Relaxed structures from a DFT study of interstitial C near the interface of SiO2 on the polar faces of 4H-SiC

They can include metastable forms and reference structures, such as a clean host or a free molecule. Learned potentials proposed many of the starting structures, and made any amorphous part.

A periodic cell (C92H8O63Si120, charge +4), relaxed in r2SCAN:
283
Lattice="11.0972 0 0 -0.4268 11.089 0 -0.8096 0.6209 25.9901" pbc="T T T"
C 4.049 4.607 0.481
C 4.915 1.61 0.614
C 3.169 7.599 0.582
C 10.844 0.082 0.715
C 7.958 1.014 0.675
C 1.877 2.359 0.717
C 10 3.015 0.736
C 7.017 3.856 0.735
C 0.946 5.255 0.655
C 9.195 6.017 0.741
C 6.162 6.831 0.66
C 8.276 8.998 0.659
C 5.295 9.788 0.739
C 2.31 10.536 0.71
C 0.184 8.263 0.754
Si 2.752 5.848 1.139
Si 3.612 2.879 1.204
Si 7.016 10.298 1.227
Si 1.447 0.635 1.334
Si 6.569 2.147 1.308
Si 5.724 5.109 1.265
Si 7.834 7.321 1.327
Si 4.869 8.064 1.294
Si 1.896 8.804 1.3
Si 9.97 9.483 1.339
Si 4.018 11.02 1.32
Si 0.579 3.541 1.35
Si 8.719 4.275 1.354
Si -0.232 6.594 1.417
Si 9.623 1.334 1.457
C 3.613 2.87 3.129
C 2.74 5.815 3.088
C 7.033 10.28 3.149
C 1.462 0.639 3.217
C 6.593 2.117 3.194
C 0.61 3.581 3.223
C 8.729 4.327 3.224
C 5.724 5.082 3.163
C 7.878 7.284 3.2
C 4.877 8.038 3.178
C 1.9 8.774 3.188
C 9.997 9.49 3.219
C 4.03 11.002 3.201
C 9.596 1.358 3.292
C -0.226 6.54 3.251
Si 6.162 0.399 3.826
Si 3.176 1.15 3.814
Si 5.302 3.36 3.806
Si 2.332 4.1 3.785
Si 7.429 5.563 3.833
Si 4.442 6.314 3.796
Si 1.497 7.05 3.825
Si 6.581 8.548 3.808
Si 3.599 9.277 3.826
Si 0.613 9.998 3.84
Si 0.202 1.866 3.885
Si 8.291 2.603 3.859
Si 10.434 4.813 3.862
Si 9.574 7.785 3.867
Si 8.719 10.725 3.867
C 6.167 0.387 5.718
C 3.181 1.141 5.715
C 8.295 2.604 5.74
C 5.315 3.354 5.705
C 2.338 4.1 5.696
C 10.438 4.819 5.742
C 7.439 5.567 5.726
C 4.451 6.312 5.7
C 1.49 7.038 5.718
C 9.583 7.776 5.744
C 6.588 8.537 5.706
C 3.602 9.262 5.715
C 0.617 9.99 5.73
C 8.722 10.726 5.749
C 0.197 1.867 5.76
Si 1.477 0.624 6.347
Si 6.587 2.109 6.342
Si 3.613 2.868 6.329
Si 0.638 3.598 6.347
Si 5.727 5.081 6.342
Si 7.864 7.298 6.345
Si 4.883 8.035 6.346
Si 4.03 10.981 6.332
Si 9.577 1.366 6.364
Si 8.726 4.33 6.358
Si 2.763 5.811 6.359
Si -0.217 6.545 6.352
Si 1.903 8.761 6.356
Si 10.01 9.501 6.373
Si 7.015 10.251 6.371
C 1.47 0.614 8.229
C 9.572 1.369 8.243
C 6.577 2.104 8.234
C 3.615 2.859 8.229
C 0.65 3.598 8.237
C 8.731 4.329 8.242
C 5.722 5.089 8.239
C -0.211 6.55 8.229
C 7.863 7.311 8.221
C 4.886 8.039 8.246
C 1.9 8.758 8.247
C 4.021 10.964 8.219
C 2.766 5.812 8.271
C 10.009 9.508 8.258
C 7.012 10.261 8.266
Si 4.867 1.586 8.807
Si 1.913 2.332 8.8
Si 10.049 3.079 8.842
Si 6.989 3.837 8.829
Si 9.164 6.092 8.817
Si 7.865 0.9 8.904
Si 4.034 4.577 8.905
Si 1.061 5.321 8.896
Si 6.169 6.817 8.877
Si 3.189 7.546 8.899
Si 0.194 8.271 8.886
Si 8.296 9.029 8.889
Si 5.309 9.76 8.892
Si 2.323 10.476 8.87
Si -0.671 11.237 8.88
C 4.726 1.606 10.726
C 2.065 2.293 10.709
C 10.113 3.076 10.712
C 6.981 3.851 10.687
C 9.167 6.11 10.667
C 7.834 0.944 10.824
C 1.078 5.335 10.812
C 6.192 6.866 10.78
C 3.194 7.603 10.813
C 0.186 8.277 10.779
C 8.297 9.058 10.785
C 5.31 9.791 10.804
C 2.31 10.48 10.768
C -0.677 11.271 10.778
C 4.082 4.761 10.86
C 3.474 2.257 11.099
Si 8.762 4.343 11.104
Si 1.463 0.587 11.407
Si 5.85 5.159 11.416
Si -0.26 6.551 11.405
Si 7.905 7.316 11.394
Si 1.874 8.789 11.421
Si 10.011 9.533 11.399
Si 7.016 10.288 11.447
Si 9.578 1.427 11.464
Si 6.554 2.191 11.471
Si 0.674 3.617 11.476
Si 2.737 5.939 11.474
Si 4.907 8.074 11.472
Si 3.981 10.921 11.475
Si 3.757 3.579 12.205
C 8.754 4.337 12.826
C 1.499 0.704 13.251
C 5.817 5.088 13.307
C -0.279 6.54 13.306
C 7.907 7.279 13.285
C 1.875 8.816 13.293
C 10.018 9.568 13.261
C 7.02 10.292 13.329
C 9.591 1.456 13.427
C 6.596 2.2 13.42
C 0.599 3.634 13.42
C 2.786 5.864 13.397
C 4.92 8.077 13.405
C 4.018 11.016 13.383
Si 7.676 5.45 13.822
Si 8.382 2.885 13.899
C 3.599 3.035 13.922
Si 10.209 4.8 13.861
Si 1.406 7.11 13.927
Si 9.6 7.828 13.868
Si 0.607 10.063 13.909
Si 8.731 10.783 13.949
Si 6.171 0.432 13.988
Si 3.162 1.143 14.05
Si 0.234 1.883 14.005
Si 4.566 6.341 13.972
Si 6.669 8.541 13.979
Si 3.551 9.235 14.049
Si 5.463 3.464 14.202
Si 2.161 4.281 14.253
C 8.747 4.414 15.157
H 1.269 7.195 15.373
O 9.537 7.956 15.491
O 0.605 10.236 15.545
O 6.031 0.46 15.592
O 0.476 1.715 15.627
O 4.808 6.217 15.585
O 6.988 8.567 15.601
O 3.321 8.967 15.649
O 8.727 10.521 15.569
O 2.95 0.919 15.651
O 5.757 3.761 15.772
O 1.748 4.647 15.781
H 8.733 4.447 16.243
Si 8.483 9.015 16.16
Si 1.468 0.562 16.266
Si 5.194 5.028 16.639
O 2.429 6.829 17.149
Si 3.086 8.315 17.143
Si 6.27 0.758 17.163
Si 2.34 5.225 17.196
O 7.566 1.718 17.263
O 3.813 4.574 17.331
O 8.738 8.96 17.722
O 4.966 1.521 17.763
O 6.181 5.473 17.814
O 4.555 8.213 17.779
O 1.57 0.477 17.867
O 6.102 10.411 17.866
O 10.044 1.558 18.042
O 2.108 9.209 18.059
Si 8.603 2.162 18.42
O 8.669 3.789 18.524
O 1.505 4.67 18.451
H -0.296 1.84 18.568
O 8.913 6.481 18.695
Si 5.577 9.093 18.658
Si 8.371 7.987 18.962
Si 1.453 10.379 18.968
O 6.763 8.093 19.098
Si 4.58 2.258 19.162
O 3.003 2.622 19.25
O 5.464 3.557 19.438
Si 5.862 5.119 19.406
Si 8.686 5.087 19.5
O 0.038 10.039 19.649
Si 1.911 3.706 19.704
O 8.038 1.498 19.796
H 4.812 5.974 19.956
O 4.806 9.598 19.966
O 0.539 2.97 20.197
O 7.246 5.253 20.23
O 2.467 10.735 20.195
O 4.96 1.203 20.316
O 9.051 8.568 20.291
O 9.828 4.867 20.618
Si 4.027 10.806 20.673
Si 10.064 9.706 20.81
O 2.459 4.604 20.959
Si 8.618 1.176 21.264
Si -0.526 3.595 21.284
O 9.205 10.997 21.277
O 9.504 2.474 21.703
O 1.047 6.694 21.739
O -0.241 9.054 22.073
O 7.338 0.936 22.245
Si 1.627 5.245 22.194
O 4.485 10.677 22.225
O 0.379 4.218 22.506
Si 0.183 7.653 22.713
Si 5.603 11.506 23.057
O 9.946 6.8 23.156
O 2.477 5.527 23.55
O 5.226 1.544 23.865
O 1.115 7.917 24.027
O 8.809 4.44 24.064
O 4.077 3.683 24.188
O 3.94 8.157 24.233
O 2.594 1.573 24.334
O 9.756 2.002 24.277
O 5.076 5.954 24.291
O 6.702 8.19 24.256
O 2.406 10.101 24.303
O 8.702 10.339 24.295
O 6.134 10.6 24.286
O -0.008 11.196 24.291
Si 9.57 5.855 24.383
Si 3.664 5.158 24.575
Si 4.048 2.188 24.71
Si 2.439 8.54 24.705
Si 5.321 7.482 24.766
Si 7.309 9.637 24.781
Si 1.494 11.294 24.845
Si 9.627 11.59 24.826
Si 8.788 3.089 24.989
O 7.437 2.1 25.293
O -0.129 5.704 25.261
O 8.563 6.741 25.336
H 0.987 2.997 25.611
H 6.239 4.465 25.629
H -0.648 8.83 25.65
H 4.455 10.417 25.636

A periodic cell (C92H8O63Si120, charge +4), relaxed in r2SCAN:
283
Lattice="11.0972 0 0 -0.4268 11.089 0 -0.8096 0.6209 25.9901" pbc="T T T"
C 4.054 4.606 0.488
C 4.923 1.608 0.617
C 3.175 7.598 0.589
C 10.851 0.08 0.721
C 7.965 1.012 0.679
C 1.883 2.357 0.722
C 10.005 3.013 0.742
C 7.022 3.854 0.741
C 0.95 5.252 0.659
C 9.203 6.014 0.745
C 6.169 6.829 0.666
C 8.282 8.998 0.663
C 5.302 9.787 0.742
C 2.317 10.535 0.716
C 0.191 8.262 0.76
Si 2.759 5.848 1.146
Si 3.619 2.877 1.208
Si 7.021 10.297 1.232
Si 1.453 0.634 1.34
Si 6.575 2.145 1.314
Si 5.729 5.107 1.271
Si 7.839 7.323 1.333
Si 4.875 8.064 1.3
Si 1.903 8.803 1.306
Si 9.976 9.482 1.345
Si 4.024 11.02 1.324
Si 0.584 3.538 1.356
Si 8.725 4.273 1.359
Si -0.226 6.596 1.425
Si 9.629 1.332 1.463
C 3.618 2.868 3.134
C 2.745 5.813 3.094
C 1.467 0.638 3.223
C 6.598 2.115 3.199
C 0.615 3.58 3.229
C 8.733 4.326 3.23
C 5.729 5.08 3.168
C 7.883 7.283 3.205
C 4.882 8.037 3.183
C 1.905 8.773 3.194
C 10.002 9.489 3.225
C 7.038 10.278 3.155
C 4.036 11.001 3.206
C 9.601 1.356 3.298
C -0.221 6.539 3.258
Si 6.167 0.398 3.832
Si 3.181 1.148 3.82
Si 5.307 3.358 3.812
Si 2.337 4.098 3.791
Si 7.434 5.562 3.838
Si 4.447 6.312 3.801
Si 1.502 7.049 3.831
Si 6.586 8.546 3.814
Si 3.604 9.275 3.832
Si 0.618 9.997 3.846
Si 0.207 1.864 3.891
Si 8.296 2.601 3.864
Si 10.439 4.811 3.868
Si 9.578 7.785 3.873
Si 8.724 10.723 3.873
C 6.17 0.385 5.724
C 3.184 1.139 5.721
C 8.299 2.602 5.746
C 5.319 3.352 5.711
C 2.341 4.098 5.702
C 10.441 4.817 5.748
C 7.442 5.565 5.732
C 4.454 6.31 5.706
C 1.493 7.036 5.725
C 6.591 8.535 5.712
C 3.605 9.26 5.72
C 0.621 9.988 5.736
C 0.2 1.865 5.766
C 9.586 7.774 5.75
C 8.726 10.725 5.755
Si 6.59 2.107 6.347
Si 3.616 2.866 6.334
Si 5.73 5.079 6.347
Si 4.033 10.979 6.337
Si 1.48 0.623 6.353
Si 9.58 1.365 6.37
Si 0.641 3.596 6.353
Si 8.729 4.328 6.364
Si 2.766 5.809 6.365
Si -0.214 6.543 6.358
Si 7.867 7.297 6.351
Si 4.886 8.033 6.351
Si 1.906 8.759 6.362
Si 10.013 9.499 6.379
Si 7.019 10.249 6.376
C 1.472 0.613 8.236
C 9.574 1.367 8.249
C 6.579 2.102 8.24
C 3.618 2.857 8.236
C 0.652 3.596 8.245
C 8.733 4.327 8.248
C 5.724 5.087 8.245
C -0.209 6.547 8.236
C 7.865 7.309 8.227
C 4.023 10.961 8.224
C 2.767 5.81 8.277
C 4.888 8.036 8.252
C 1.902 8.756 8.254
C 10.011 9.506 8.264
C 7.014 10.259 8.271
Si 4.869 1.583 8.811
Si 1.915 2.33 8.807
Si 10.051 3.077 8.849
Si 6.991 3.835 8.834
Si 9.166 6.09 8.823
Si 7.867 0.898 8.909
Si 4.036 4.575 8.91
Si 1.062 5.319 8.902
Si 6.171 6.815 8.882
Si 3.191 7.544 8.904
Si 0.195 8.269 8.891
Si 8.298 9.027 8.895
Si 5.311 9.757 8.896
Si 2.324 10.474 8.875
Si -0.669 11.236 8.886
C 4.73 1.601 10.729
C 2.07 2.291 10.719
C 10.114 3.074 10.72
C 6.982 3.849 10.693
C 9.167 6.108 10.674
C 7.836 0.942 10.831
C 1.077 5.332 10.821
C 6.192 6.864 10.786
C 3.195 7.601 10.818
C 0.187 8.274 10.785
C 8.297 9.056 10.791
C 5.311 9.787 10.809
C 2.309 10.479 10.774
C -0.676 11.268 10.785
C 4.081 4.761 10.865
C 3.482 2.254 11.105
Si 8.763 4.341 11.111
Si 1.463 0.586 11.413
Si 5.85 5.157 11.421
Si -0.26 6.549 11.412
Si 7.905 7.314 11.4
Si 1.875 8.786 11.424
Si 10.011 9.53 11.404
Si 9.579 1.425 11.47
Si 6.554 2.187 11.475
Si 0.675 3.614 11.485
Si 2.736 5.939 11.48
Si 4.907 8.071 11.478
Si 7.017 10.286 11.453
Si 3.983 10.917 11.477
Si 3.75 3.581 12.208
C 8.753 4.336 12.833
C 1.496 0.702 13.261
C 5.815 5.087 13.312
C -0.28 6.538 13.314
C 7.906 7.278 13.293
C 1.876 8.811 13.296
C 10.017 9.565 13.267
C 7.018 10.291 13.336
C 9.589 1.453 13.436
C 6.593 2.198 13.424
C 0.596 3.629 13.436
C 2.784 5.861 13.404
C 4.919 8.076 13.412
C 4.016 11.013 13.383
Si 7.673 5.449 13.827
Si 8.376 2.883 13.903
C 3.595 3.036 13.924
Si 10.207 4.799 13.87
Si 1.405 7.107 13.934
Si 9.598 7.826 13.877
Si 0.609 10.054 13.908
Si 6.167 0.43 13.994
Si 3.165 1.144 14.043
Si 0.23 1.876 14.013
Si 4.564 6.339 13.978
Si 6.667 8.54 13.988
Si 8.728 10.779 13.954
Si 3.55 9.233 14.057
Si 5.461 3.463 14.206
Si 2.16 4.281 14.264
C 8.744 4.412 15.164
H 1.27 7.191 15.38
O 9.535 7.959 15.499
O 0.62 10.219 15.545
O 6.013 0.458 15.596
O 2.954 0.927 15.645
O 4.801 6.215 15.59
O 6.988 8.571 15.608
O 8.73 10.524 15.576
O 0.457 1.684 15.655
O 3.314 8.965 15.656
O 5.749 3.76 15.775
O 1.739 4.641 15.791
Si 8.482 9.018 16.171
Si 1.496 0.533 16.272
H 8.722 4.453 16.25
Si 5.184 5.025 16.645
Si 6.224 0.767 17.171
H 10.447 1.928 17.191
Si 2.332 5.218 17.212
O 2.429 6.822 17.154
Si 3.084 8.309 17.153
O 7.473 1.781 17.284
O 3.804 4.563 17.333
O 8.738 8.97 17.732
O 4.899 1.495 17.765
O 6.168 5.478 17.818
O 4.558 8.214 17.777
O 1.59 0.458 17.863
O 6.09 10.424 17.87
O 10.025 1.618 18
O 2.11 9.197 18.078
Si 8.58 2.19 18.395
O 8.631 3.815 18.522
O 1.494 4.664 18.464
O 8.905 6.499 18.719
Si 5.571 9.102 18.661
Si 8.366 8.006 18.98
Si 1.452 10.374 18.98
O 6.759 8.108 19.104
Si 4.555 2.252 19.166
O 2.986 2.623 19.273
O 5.464 3.541 19.419
Si 5.847 5.108 19.408
Si 8.669 5.1 19.514
Si 1.886 3.7 19.727
O 0.037 10.024 19.651
O 8.123 1.463 19.77
H 4.785 5.949 19.956
O 4.794 9.597 19.968
O 7.224 5.259 20.239
O 2.461 10.736 20.209
O 4.959 1.202 20.319
O 0.535 2.983 20.255
O 9.034 8.599 20.311
O 9.809 4.877 20.63
Si 4.023 10.807 20.679
Si 10.072 9.718 20.825
O 2.454 4.61 20.972
Si 8.646 1.183 21.267
Si -0.538 3.611 21.306
O 9.242 11.015 21.321
O 9.477 2.503 21.734
O 1.055 6.704 21.748
O -0.233 9.058 22.082
O 7.341 0.932 22.219
Si 1.624 5.25 22.204
O 4.488 10.677 22.23
O 0.357 4.251 22.534
Si 0.189 7.658 22.722
Si 5.614 11.509 23.049
O 9.949 6.808 23.164
O 2.478 5.531 23.561
O 5.239 1.549 23.861
O 1.117 7.919 24.041
O 8.81 4.441 24.073
O 4.083 3.683 24.194
O 3.946 8.155 24.239
O 2.606 1.571 24.337
O 9.764 2.001 24.287
O 5.083 5.952 24.298
O 6.708 8.19 24.263
O 2.415 10.099 24.31
O 8.713 10.335 24.303
O 6.148 10.606 24.28
O 0.002 11.196 24.298
Si 9.576 5.854 24.384
Si 3.668 5.159 24.579
Si 4.06 2.187 24.71
Si 2.445 8.538 24.711
Si 5.327 7.481 24.771
Si 7.316 9.639 24.783
Si 1.503 11.293 24.849
Si 9.636 11.588 24.831
Si 8.794 3.088 24.995
O 7.442 2.1 25.299
O -0.126 5.708 25.268
O 8.573 6.741 25.343
H 0.993 2.995 25.615
H 6.244 4.462 25.635
H 4.463 10.416 25.639
H -0.641 8.828 25.656

A periodic cell (C92H8O63Si120), relaxed in r2SCAN:
283
Lattice="11.0972 0 0 -0.4268 11.089 0 -0.8096 0.6209 25.9901" pbc="T T T"
C 4.046 4.623 0.488
C 4.915 1.622 0.624
C 3.155 7.612 0.604
C 10.832 0.097 0.741
C 7.944 1.026 0.714
C 1.868 2.369 0.735
C 0.954 5.288 0.707
C 6.145 6.848 0.676
C 8.261 9.011 0.681
C 2.299 10.546 0.732
C 9.995 3.038 0.764
C 7.017 3.875 0.755
C 9.165 6.051 0.796
C 0.162 8.273 0.778
C 5.288 9.801 0.758
Si 2.737 5.841 1.147
Si 3.608 2.886 1.211
Si 7.018 10.305 1.247
Si 6.58 2.161 1.323
Si 5.724 5.116 1.273
Si 7.838 7.306 1.334
Si 4.864 8.068 1.307
Si 1.875 8.803 1.313
Si 4.016 11.028 1.335
Si 1.44 0.648 1.354
Si 0.586 3.565 1.361
Si 8.72 4.303 1.373
Si -0.244 6.57 1.416
Si 9.966 9.485 1.357
Si 9.615 1.351 1.475
C 3.601 2.886 3.137
C 2.732 5.831 3.101
C 1.447 0.655 3.235
C 6.578 2.136 3.21
C 0.596 3.594 3.24
C 8.716 4.341 3.247
C 5.714 5.096 3.173
C 7.859 7.304 3.219
C 4.866 8.05 3.188
C 1.881 8.788 3.199
C 9.982 9.507 3.241
C 7.02 10.295 3.168
C 4.016 11.017 3.213
C 9.583 1.373 3.312
C -0.243 6.556 3.27
Si 6.157 0.412 3.831
Si 3.164 1.164 3.825
Si 5.293 3.373 3.816
Si 2.316 4.115 3.792
Si 7.421 5.579 3.842
Si 4.432 6.322 3.802
Si 1.476 7.057 3.828
Si 6.575 8.556 3.819
Si 3.586 9.276 3.821
Si 0.19 1.882 3.905
Si 8.28 2.617 3.874
Si 10.424 4.828 3.878
Si 9.564 7.791 3.874
Si 0.602 10.013 3.859
Si 8.709 10.738 3.883
C 6.154 0.397 5.72
C 3.166 1.159 5.725
C 5.296 3.367 5.715
C 2.311 4.121 5.697
C 7.425 5.582 5.739
C 4.439 6.318 5.71
C 1.469 7.056 5.724
C 6.574 8.552 5.725
C 3.584 9.255 5.699
C 0.179 1.886 5.785
C 8.277 2.617 5.758
C 10.418 4.835 5.762
C 9.568 7.797 5.759
C 0.607 10.02 5.758
C 8.708 10.744 5.768
Si 3.582 2.899 6.333
Si 4.868 8.041 6.349
Si 4.013 10.967 6.303
Si 1.468 0.662 6.389
Si 9.556 1.384 6.39
Si 6.565 2.121 6.353
Si 0.619 3.618 6.374
Si 8.705 4.345 6.374
Si 5.715 5.09 6.355
Si 2.741 5.832 6.362
Si -0.237 6.564 6.361
Si 7.85 7.316 6.358
Si 1.888 8.777 6.363
Si 9.996 9.523 6.389
Si 6.999 10.268 6.387
C 4.002 10.914 8.149
C 6.527 2.104 8.242
C 3.577 2.915 8.216
C 5.719 5.091 8.25
C -0.234 6.572 8.241
C 7.853 7.325 8.239
C 4.878 8.031 8.248
C 1.47 0.674 8.288
C 9.544 1.386 8.272
C 0.627 3.622 8.26
C 8.703 4.338 8.258
C 2.739 5.838 8.262
C 1.886 8.777 8.255
C 10.002 9.535 8.277
C 7.003 10.275 8.289
Si 4.758 1.559 8.707
Si 9.146 6.099 8.832
Si 7.822 0.92 8.945
Si 1.917 2.409 8.926
Si 10.024 3.1 8.86
Si 6.963 3.82 8.862
Si 4.018 4.617 8.906
Si 1.039 5.345 8.905
Si 6.159 6.81 8.889
Si 3.175 7.56 8.903
Si 0.184 8.293 8.891
Si 8.291 9.044 8.905
Si 5.301 9.75 8.893
Si 2.32 10.503 8.877
Si -0.675 11.27 8.91
C 4.747 1.204 10.441
C 10.057 3.1 10.729
C 7.002 3.844 10.735
C 9.167 6.12 10.688
C 4.017 4.749 10.819
C 1.046 5.363 10.821
C 6.194 6.796 10.791
C 3.188 7.601 10.816
C 0.193 8.301 10.786
C 8.317 9.051 10.804
C 5.371 9.651 10.811
C 2.329 10.501 10.777
C -0.64 11.291 10.807
C 7.864 0.931 10.886
C 1.95 2.456 10.85
Si 8.752 4.364 11.145
Si 1.522 0.701 11.407
C 5.002 2.159 11.362
Si 5.779 5.095 11.417
Si -0.256 6.577 11.403
Si 7.894 7.304 11.398
Si 1.89 8.803 11.416
Si 10.031 9.557 11.403
Si 4.075 10.792 11.43
Si 9.611 1.429 11.484
Si 0.608 3.644 11.471
Si 2.739 5.917 11.463
Si 4.925 7.993 11.47
Si 7.032 10.262 11.461
Si 3.533 3.161 11.624
Si 6.773 2.234 11.72
C 8.762 4.34 12.877
C 1.513 0.698 13.264
C 5.83 5.086 13.311
C -0.266 6.563 13.305
C 7.919 7.283 13.297
C 1.896 8.823 13.294
C 10.039 9.577 13.276
C 0.582 3.655 13.428
C 2.782 5.892 13.383
C 4.935 8.053 13.417
C 7.044 10.281 13.352
C 4.068 11 13.359
C 9.629 1.466 13.47
C 6.735 2.207 13.612
C 3.575 2.991 13.574
Si 7.666 5.458 13.835
Si 10.23 4.835 13.878
Si 1.43 7.111 13.916
Si 9.613 7.837 13.863
Si 0.64 10.07 13.891
Si 6.206 0.424 14.017
Si 3.196 1.166 13.953
Si 0.268 1.895 14.005
Si 8.442 2.913 14.02
Si 4.557 6.311 13.953
Si 6.677 8.529 13.98
Si 3.58 9.229 14.035
Si 8.756 10.789 13.956
Si 5.381 3.439 14.062
Si 2.234 4.244 14.109
C 8.806 4.484 15.208
H 1.257 7.199 15.361
O 9.552 7.962 15.496
O 0.681 10.235 15.54
O 3.01 0.993 15.587
O 4.772 6.197 15.588
O 6.996 8.56 15.616
O 8.742 10.525 15.589
O 5.581 11.434 15.626
O 0.491 1.694 15.665
O 5.527 3.678 15.687
O 1.934 4.55 15.711
O 3.339 8.958 15.653
Si 1.572 0.559 16.226
Si 8.492 9.012 16.152
H 8.812 4.563 16.292
Si 5.165 4.973 16.586
H 10.424 1.789 17.11
Si 2.366 5.18 17.147
O 2.417 6.794 17.134
Si 3.086 8.276 17.121
Si 6.214 0.727 17.169
O 7.446 1.767 17.291
O 3.848 4.616 17.451
O 6.242 5.357 17.722
O 8.742 8.954 17.721
O 1.666 0.448 17.831
O 4.884 1.45 17.766
O 4.551 8.188 17.789
O 6.095 10.409 17.923
O 10.013 1.55 17.952
O 2.113 9.153 18.072
Si 8.59 2.153 18.371
O 1.476 4.61 18.372
O 8.683 3.776 18.514
O 8.928 6.475 18.703
Si 5.572 9.066 18.668
Si 1.476 10.357 18.947
Si 8.38 7.982 18.956
O 6.77 8.068 19.092
Si 4.555 2.22 19.159
O 2.993 2.615 19.279
Si 5.872 5.055 19.312
O 5.49 3.49 19.415
Si 8.689 5.071 19.491
O 0.054 10.034 19.634
Si 1.878 3.704 19.672
O 8.143 1.444 19.759
H 4.819 5.925 19.827
O 4.811 9.548 19.995
O 0.531 2.979 20.21
O 7.23 5.227 20.178
O 2.483 10.698 20.191
O 4.961 1.169 20.31
O 9.058 8.577 20.282
O 9.809 4.859 20.628
Si 4.038 10.773 20.686
Si 10.091 9.698 20.808
O 2.431 4.643 20.902
Si 8.652 1.163 21.263
Si -0.524 3.593 21.293
O 9.241 10.986 21.297
O 9.502 2.474 21.714
O 1.031 6.694 21.744
O -0.225 9.036 22.065
O 7.337 0.925 22.198
Si 1.632 5.249 22.183
O 4.504 10.666 22.234
O 0.391 4.216 22.501
Si 0.177 7.639 22.745
Si 5.614 11.524 23.065
O 9.943 6.801 23.188
O 2.507 5.524 23.515
O 5.215 1.577 23.822
O 1.122 7.909 24.038
O 8.818 4.452 24.079
O 4.074 3.693 24.199
O 3.922 8.168 24.248
O 2.609 1.568 24.34
O 9.753 2.023 24.298
O 5.068 5.976 24.292
O 6.661 8.24 24.253
O 2.373 10.103 24.312
O 8.696 10.363 24.312
O 6.151 10.651 24.301
O -0.016 11.228 24.309
Si 9.57 5.872 24.452
Si 3.663 5.171 24.597
Si 4.056 2.199 24.731
Si 2.428 8.549 24.747
Si 5.309 7.501 24.798
Si 7.303 9.659 24.819
Si 1.483 11.306 24.88
Si 9.617 11.615 24.866
Si 8.784 3.113 25.026
O 7.434 2.127 25.305
O -0.114 5.658 25.266
O 8.523 6.75 25.336
H 0.975 3.003 25.63
H 6.243 4.487 25.651
H -0.676 8.845 25.673
H 4.448 10.432 25.656
